Relaxed point defects in MgCdGe2As4 (I-4)

Each is one defect in a periodic cell, named by the atoms that it adds and removes. Nearby atoms may have rearranged, and its site needn't be the most stable one. Unless it was free, the lattice is the bulk crystal's, which may come from another functional.

Ga in place of one Ge atom (As24Cd6GaGe11Mg6, charge +1), relaxed in r2SCAN+rVV10:
48
Lattice="2.9747 -8.9241 -5.571 2.9747 8.9241 -5.571 8.9241 -2.9747 5.571" pbc="T T T"
Ge 8.912 -0.004 -8.354
Cd 5.91 3.011 -8.314
Cd 5.854 -2.867 -8.148
As 4.326 1.351 -7.019
As 4.468 -4.68 -6.932
As 7.476 -1.262 -6.86
Mg 8.919 -2.978 -5.565
Ge 5.825 0.082 -5.629
Ge 5.902 -6.007 -5.482
As 6.839 1.977 -4.399
As 5.062 3.915 -4.42
As 10.564 -1.492 -4.258
As 7.286 -4.451 -4.229
As 13.271 -4.436 -4.193
As 4.592 -1.471 -4.231
As 4.545 -7.468 -4.12
Ge 5.989 -2.925 -2.877
Cd 8.907 -5.95 -2.792
Ge 11.859 -2.996 -2.842
Cd 2.957 -0.037 -2.746
Cd 9.042 -0.023 -2.715
Ga 5.928 2.945 -2.298
As 4.586 -4.285 -1.463
As 10.461 -10.26 -1.354
As 7.421 -7.605 -1.366
As 10.412 -4.297 -1.398
As 7.392 -1.574 -1.406
As 10.434 1.711 -1.395
As 1.494 -1.722 -1.315
As 7.509 4.366 -1.267
As 4.387 1.535 -1.199
Mg 11.912 -5.938 -0.052
Ge 8.955 -8.913 -0.018
Mg 5.986 -5.925 -0.02
Ge 3.078 -3.069 -0.035
Ge 8.931 -2.931 -0.042
Mg 0.037 -0.015 -0.008
Mg 11.827 -0.009 -0.014
Mg 5.917 -0.055 0.106
Ge 8.937 2.986 0.054
As 10.279 -7.393 1.348
As 7.611 -4.448 1.341
As 4.275 -1.543 1.442
As 10.262 -1.485 1.399
As 7.6 1.459 1.386
Ge 8.959 -5.919 2.748
Cd 5.997 -2.981 2.801
Ge 8.922 -0.015 2.782

Ga in place of one Ge atom (As48Cd12GaGe23Mg12, charge -1), relaxed in r2SCAN+rVV10:
96
Lattice="-8.9241 -8.9241 -5.571 -8.9241 8.9241 5.571 -5.9494 5.9494 -11.1421" pbc="T T T"
As -13.226 -1.515 -15.319
Cd -14.917 -0.023 -13.911
As -13.346 -4.302 -12.498
As -19.317 1.639 -12.515
As -13.368 1.623 -12.514
Mg -11.904 -0.018 -11.114
Ge -14.876 2.954 -11.14
Ge -8.919 2.984 -11.128
Mg -11.909 5.927 -11.14
Mg -5.953 5.948 -11.117
As -10.271 -4.483 -9.763
As -13.557 -1.453 -9.782
As -16.204 1.456 -9.761
As -10.251 1.466 -9.773
As -19.482 4.483 -9.794
As -13.553 4.466 -9.765
As -16.213 7.411 -9.76
As -10.272 7.406 -9.797
As -7.602 4.487 -9.747
Cd -11.922 -2.935 -8.371
Ge -14.841 -0.004 -8.358
Cd -17.854 2.969 -8.363
Ge -14.878 5.94 -8.351
Cd -11.897 8.916 -8.365
Ge -8.923 0.005 -8.346
Cd -11.897 2.966 -8.342
Cd -5.911 2.996 -8.341
Ge -20.823 5.911 -8.349
Ge -8.927 5.988 -8.348
Cd -17.859 8.922 -8.342
As -16.334 -1.333 -6.957
As -10.391 -7.285 -6.929
As -10.382 -1.329 -6.926
As -13.416 1.339 -6.918
As -7.453 1.341 -6.95
As -16.346 4.613 -6.933
As -10.385 4.621 -6.948
As -19.364 7.27 -6.946
As -13.408 7.272 -6.944
As -7.477 7.271 -6.93
As -16.341 10.571 -6.936
Mg -8.92 -2.98 -5.568
Ge -11.904 -0.001 -5.564
Ge -5.952 0.009 -5.569
Mg -14.879 2.975 -5.551
Mg -8.923 2.977 -5.55
Mg -2.989 2.972 -5.586
Ge -17.862 5.945 -5.567
Ge -11.89 5.945 -5.572
Ga -5.952 5.945 -5.573
Mg -14.879 8.913 -5.572
Mg -8.918 8.912 -5.585
Ge -11.899 11.896 -5.576
As -10.579 -4.441 -4.216
As -13.239 -1.516 -4.203
As -7.278 -1.51 -4.201
As -16.533 1.503 -4.195
As -10.577 1.505 -4.194
As -4.632 1.511 -4.187
As -13.231 4.448 -4.195
As -7.276 4.419 -4.217
As -10.56 7.445 -4.19
As -16.527 7.454 -4.196
As -13.228 10.379 -4.213
Ge -11.901 -2.98 -2.789
Ge -5.96 -2.982 -2.775
Cd -14.879 -0.004 -2.786
Cd -8.922 0.002 -2.783
Cd -2.981 0.005 -2.784
Ge -17.861 2.975 -2.781
Ge -11.903 2.978 -2.779
Ge -5.991 2.977 -2.787
Cd -8.901 5.903 -2.799
Cd -14.878 5.951 -2.778
Ge -11.896 8.916 -2.789
As -10.424 -1.657 -1.381
As -4.483 -1.653 -1.373
As -13.367 1.64 -1.369
As -16.381 4.294 -1.369
As -10.444 4.302 -1.356
As -4.489 4.301 -1.398
As -13.366 7.595 -1.364
As -10.436 10.247 -1.37
As -7.418 1.63 -1.348
Mg -11.887 -0.008 -0.013
Ge -14.881 2.96 0.012
Ge -8.933 2.965 0.006
Ge -2.995 2.978 -0.01
Mg -11.906 5.948 0.012
Mg -5.951 5.939 -0.018
Ge -8.919 8.913 -0.012
As -13.553 4.481 1.375
As -7.599 4.48 1.37
As -10.255 7.418 1.372
Ge -8.926 5.949 2.788
As -7.466 7.282 4.203

Ga in place of one Ge atom (As48Cd12GaGe23Mg12, atomic moments summing to 0.6 μB), relaxed in r2SCAN+rVV10:
96
Lattice="-8.9241 -8.9241 -5.571 -8.9241 8.9241 5.571 -5.9494 5.9494 -11.1421" pbc="T T T"
As -13.227 -1.516 -15.319
Cd -14.913 -0.024 -13.917
As -13.342 -4.308 -12.508
As -19.323 1.64 -12.514
As -13.37 1.625 -12.524
Mg -11.907 -0.017 -11.118
Ge -14.881 2.953 -11.143
Ge -8.922 2.982 -11.132
Mg -11.911 5.923 -11.134
Mg -5.954 5.946 -11.118
As -10.272 -4.485 -9.76
As -13.55 -1.459 -9.772
As -16.207 1.457 -9.76
As -10.257 1.471 -9.772
As -19.479 4.481 -9.79
As -13.555 4.462 -9.763
As -16.212 7.41 -9.758
As -10.277 7.411 -9.789
As -7.602 4.487 -9.746
Cd -11.92 -2.952 -8.367
Ge -14.848 -0.005 -8.36
Ge -8.927 0.007 -8.351
Cd -17.855 2.97 -8.36
Cd -11.903 8.919 -8.361
Cd -11.904 2.965 -8.342
Cd -5.918 2.989 -8.349
Ge -20.819 5.915 -8.349
Ge -14.881 5.938 -8.348
Ge -8.93 5.984 -8.348
Cd -17.858 8.921 -8.343
As -16.332 -1.334 -6.956
As -7.451 1.345 -6.95
As -10.394 -7.29 -6.933
As -10.385 -1.332 -6.934
As -13.416 1.339 -6.921
As -16.346 4.611 -6.932
As -10.389 4.619 -6.949
As -19.36 7.272 -6.944
As -13.407 7.271 -6.945
As -7.477 7.274 -6.931
As -16.343 10.57 -6.937
Mg -8.923 -2.987 -5.568
Ge -11.91 -0.007 -5.568
Ge -5.953 0.005 -5.572
Ge -17.86 5.943 -5.564
Ge -11.894 5.945 -5.569
Ga -5.949 5.938 -5.575
Mg -14.881 8.914 -5.573
Mg -8.923 8.916 -5.585
Ge -11.902 11.9 -5.572
Mg -14.882 2.974 -5.55
Mg -8.93 2.977 -5.549
As -10.586 -4.444 -4.208
As -13.245 -1.515 -4.201
As -7.284 -1.506 -4.2
As -16.532 1.499 -4.195
As -10.577 1.496 -4.192
As -4.629 1.505 -4.189
As -13.231 4.445 -4.193
As -7.28 4.426 -4.207
As -10.56 7.445 -4.187
As -16.524 7.453 -4.193
As -13.225 10.378 -4.208
Ge -11.909 -2.978 -2.787
Ge -5.958 -2.978 -2.78
Cd -14.882 -0.002 -2.783
Cd -8.925 0 -2.776
Cd -2.98 0 -2.787
Ge -17.862 2.968 -2.781
Ge -11.906 2.974 -2.78
Ge -5.991 2.969 -2.792
Cd -14.877 5.949 -2.776
Cd -8.908 5.912 -2.79
Ge -11.896 8.919 -2.783
As -10.427 -1.657 -1.382
As -4.482 -1.649 -1.374
As -13.37 1.637 -1.368
As -16.381 4.294 -1.373
As -10.442 4.297 -1.362
As -4.494 4.299 -1.399
As -13.366 7.591 -1.367
As -10.429 10.246 -1.369
As -7.415 1.625 -1.349
Mg -11.888 -0.006 -0.012
Ge -14.88 2.963 0.012
Ge -8.932 2.962 0.006
Ge -2.996 2.971 -0.012
Mg -11.903 5.948 0.008
Mg -5.955 5.934 -0.014
Ge -8.922 8.91 -0.008
Mg -11.914 11.892 -0.017
As -13.548 4.481 1.375
As -7.602 4.478 1.374
As -10.255 7.415 1.374
Ge -8.927 5.95 2.791
As -7.465 7.283 4.204
